Relaxed structures: Pm-3m CsCl(110) on P63/mmc WS2(0001)

4 cells of CsCl(110) on 11 of WS2(0001), with [001] along [5-4-10]; the film is strained by +3.7% and −2.7% in the plane and −0.2% along its normal. The learned potential PET-MAD placed the film on the substrate, for up to three pairs of terminations. DFT then relaxed up to 6 Å on each side of the interface, with the rest of the substrate held and the rest of the film rigid, and the same atoms of each slab alone.

The interface (28 Cl, 28 Cs, 88 S and 44 W atoms), relaxed in r2SCAN+rVV10:
188
Lattice="-1.5837 8.2292 0 -11.0859 -2.7431 0 0 0 56" pbc="T T F"
S -9.501 -1.83 6.78
S -11.085 0.913 6.78
S -7.917 0.913 6.78
S -4.75 0.913 6.78
S -1.583 0.913 6.78
S -9.501 3.656 6.78
S -6.334 3.656 6.78
S -3.166 3.656 6.78
S -7.917 6.399 6.78
S -4.75 6.399 6.78
S -1.583 6.399 6.78
W -11.086 -0.916 8.342
W -7.919 -0.916 8.342
W -4.752 -0.916 8.342
W -9.503 1.827 8.342
W -6.335 1.827 8.342
W -3.168 1.827 8.342
W -11.086 4.57 8.342
W -7.919 4.57 8.342
W -4.752 4.57 8.342
W -1.584 4.57 8.342
W -3.168 7.313 8.342
S -9.502 -1.829 9.904
S -11.086 0.914 9.904
S -7.918 0.914 9.904
S -4.751 0.914 9.904
S -1.584 0.914 9.904
S -9.502 3.657 9.904
S -6.335 3.657 9.904
S -3.167 3.657 9.904
S -7.918 6.4 9.904
S -4.751 6.4 9.904
S -1.584 6.4 9.904
S -11.086 -0.914 12.957
S -7.919 -0.914 12.957
S -4.751 -0.914 12.957
S -9.502 1.829 12.957
S -6.335 1.829 12.957
S -3.167 1.829 12.957
S -11.086 4.572 12.957
S -7.919 4.572 12.957
S -4.751 4.572 12.957
S -1.584 4.572 12.957
S -3.167 7.315 12.957
W -9.502 -1.829 14.519
W -11.086 0.914 14.519
W -7.919 0.914 14.519
W -4.751 0.914 14.519
W -1.584 0.914 14.519
W -9.502 3.657 14.519
W -6.335 3.657 14.519
W -3.167 3.657 14.519
W -7.919 6.4 14.519
W -4.751 6.4 14.519
W -1.584 6.4 14.519
S -11.086 -0.914 16.081
S -7.919 -0.914 16.081
S -4.751 -0.914 16.081
S -9.502 1.829 16.081
S -6.335 1.829 16.081
S -3.167 1.829 16.081
S -11.086 4.572 16.081
S -7.919 4.572 16.081
S -4.751 4.572 16.081
S -1.584 4.572 16.081
S -3.167 7.315 16.081
S -9.502 -1.829 19.167
S -11.086 0.914 19.167
S -7.919 0.914 19.167
S -4.751 0.914 19.167
S -1.584 0.914 19.167
S -9.502 3.657 19.167
S -6.335 3.657 19.167
S -3.167 3.657 19.167
S -7.919 6.4 19.167
S -4.751 6.4 19.167
S -1.584 6.4 19.167
W -11.086 -0.914 20.728
W -7.919 -0.914 20.728
W -4.751 -0.914 20.728
W -9.502 1.829 20.728
W -6.335 1.829 20.728
W -3.167 1.829 20.728
W -11.086 4.572 20.728
W -7.919 4.572 20.728
W -4.751 4.572 20.728
W -1.584 4.572 20.728
W -3.167 7.315 20.728
S -9.502 -1.829 22.29
S -11.086 0.914 22.29
S -7.919 0.914 22.29
S -4.751 0.914 22.29
S -1.584 0.914 22.29
S -9.502 3.657 22.29
S -6.335 3.657 22.29
S -3.167 3.657 22.29
S -7.919 6.4 22.29
S -4.751 6.4 22.29
S -1.584 6.4 22.29
S -11.085 -0.909 25.39
S -7.927 -0.913 25.383
S -4.753 -0.916 25.375
S -9.504 1.832 25.388
S -6.345 1.828 25.377
S -3.167 1.834 25.371
S -11.087 4.575 25.392
S -7.926 4.571 25.376
S -4.751 4.575 25.376
S -1.585 4.578 25.385
S -3.166 7.321 25.378
W -11.088 0.923 26.95
W -4.752 0.921 26.93
W -1.592 0.918 26.944
W -6.339 3.661 26.935
W -3.172 3.656 26.942
W -7.927 6.398 26.939
W -4.747 6.404 26.939
W -1.591 6.407 26.949
W -9.502 -1.826 26.954
W -7.923 0.911 26.952
W -9.5 3.659 26.953
S -11.095 -0.907 28.511
S -7.916 -0.917 28.518
S -4.752 -0.91 28.485
S -9.499 1.832 28.517
S -6.334 1.829 28.502
S -3.178 1.83 28.503
S -11.088 4.569 28.516
S -7.911 4.575 28.508
S -4.755 4.576 28.502
S -1.595 4.575 28.509
S -3.174 7.325 28.513
Cs -10.405 -2.257 31.893
Cl -8.022 0.517 31.871
Cs -11.19 1.859 31.888
Cl -2.468 1.862 31.923
Cs -5.661 3.249 31.885
Cl -8.844 4.618 31.911
Cl -3.287 5.958 31.863
Cs -4.868 -0.868 32.005
Cl -10.798 -0.189 34.743
Cs -8.428 2.555 34.742
Cl -11.597 3.921 34.742
Cs -2.88 3.928 34.741
Cs -7.65 -1.561 34.753
Cs -2.078 -0.189 34.753
Cl -5.258 1.196 34.761
Cl -6.053 5.29 34.759
Cs -10.406 -2.246 37.635
Cs -4.863 -0.874 37.635
Cl -8.03 0.497 37.635
Cs -11.198 1.869 37.635
Cl -2.488 1.869 37.635
Cs -5.655 3.24 37.635
Cl -8.822 4.612 37.635
Cl -3.279 5.983 37.635
Cs -7.635 -1.56 40.522
Cl -10.802 -0.189 40.522
Cs -2.092 -0.189 40.522
Cl -5.259 1.183 40.522
Cs -8.426 2.554 40.522
Cl -11.594 3.926 40.522
Cs -2.883 3.926 40.522
Cl -6.051 5.298 40.522
Cs -10.406 -2.246 43.41
Cs -4.863 -0.874 43.41
Cl -8.03 0.497 43.41
Cs -11.198 1.869 43.41
Cl -2.488 1.869 43.41
Cs -5.655 3.24 43.41
Cl -8.822 4.612 43.41
Cl -3.279 5.983 43.41
Cs -7.623 -1.551 46.307
Cl -10.808 -0.193 46.314
Cs -2.08 -0.18 46.307
Cl -5.265 1.178 46.314
Cs -8.415 2.563 46.307
Cl -11.6 3.921 46.314
Cs -2.872 3.935 46.307
Cl -6.057 5.293 46.314
Cs -10.406 -2.247 49.186
Cs -4.863 -0.875 49.186
Cl -8.034 0.492 49.179
Cs -11.198 1.868 49.186
Cl -2.491 1.864 49.179
Cs -5.655 3.239 49.186
Cl -8.825 4.607 49.179
Cl -3.283 5.979 49.179

The strained slab of Pm-3m CsCl(110) alone (28 Cl and 28 Cs atoms), relaxed in r2SCAN+rVV10:
56
Lattice="-1.5837 8.2292 0 -11.0859 -2.7431 0 0 0 30.72" pbc="T T F"
Cs -10.409 -2.245 6.688
Cs -4.863 -0.874 6.704
Cl -8.037 0.493 6.705
Cs -11.197 1.869 6.697
Cl -2.5 1.865 6.699
Cs -5.654 3.243 6.676
Cl -8.83 4.607 6.702
Cl -3.284 5.98 6.703
Cs -7.631 -1.562 9.576
Cl -10.803 -0.191 9.562
Cs -2.087 -0.189 9.575
Cl -5.256 1.183 9.565
Cs -8.42 2.554 9.575
Cl -11.592 3.928 9.563
Cs -2.879 3.927 9.579
Cl -6.049 5.294 9.565
Cs -10.4 -2.249 12.493
Cs -4.857 -0.878 12.493
Cl -8.024 0.494 12.493
Cs -11.192 1.865 12.493
Cl -2.481 1.865 12.493
Cs -5.649 3.237 12.493
Cl -8.816 4.608 12.493
Cl -3.273 5.98 12.493
Cs -7.628 -1.563 15.38
Cl -10.796 -0.192 15.38
Cs -2.085 -0.192 15.38
Cl -5.253 1.18 15.38
Cs -8.42 2.551 15.38
Cl -11.588 3.923 15.38
Cs -2.877 3.923 15.38
Cl -6.045 5.294 15.38
Cs -10.4 -2.249 18.267
Cs -4.857 -0.878 18.267
Cl -8.024 0.494 18.267
Cs -11.192 1.865 18.267
Cl -2.481 1.865 18.267
Cs -5.649 3.237 18.267
Cl -8.816 4.608 18.267
Cl -3.273 5.98 18.267
Cs -7.617 -1.555 21.165
Cl -10.802 -0.196 21.171
Cs -2.074 -0.183 21.165
Cl -5.259 1.175 21.171
Cs -8.408 2.56 21.165
Cl -11.594 3.918 21.171
Cs -2.865 3.932 21.165
Cl -6.051 5.29 21.171
Cs -10.4 -2.25 24.044
Cs -4.857 -0.878 24.044
Cl -8.027 0.489 24.037
Cs -11.192 1.865 24.044
Cl -2.484 1.861 24.037
Cs -5.649 3.236 24.044
Cl -8.819 4.604 24.037
Cl -3.276 5.975 24.037
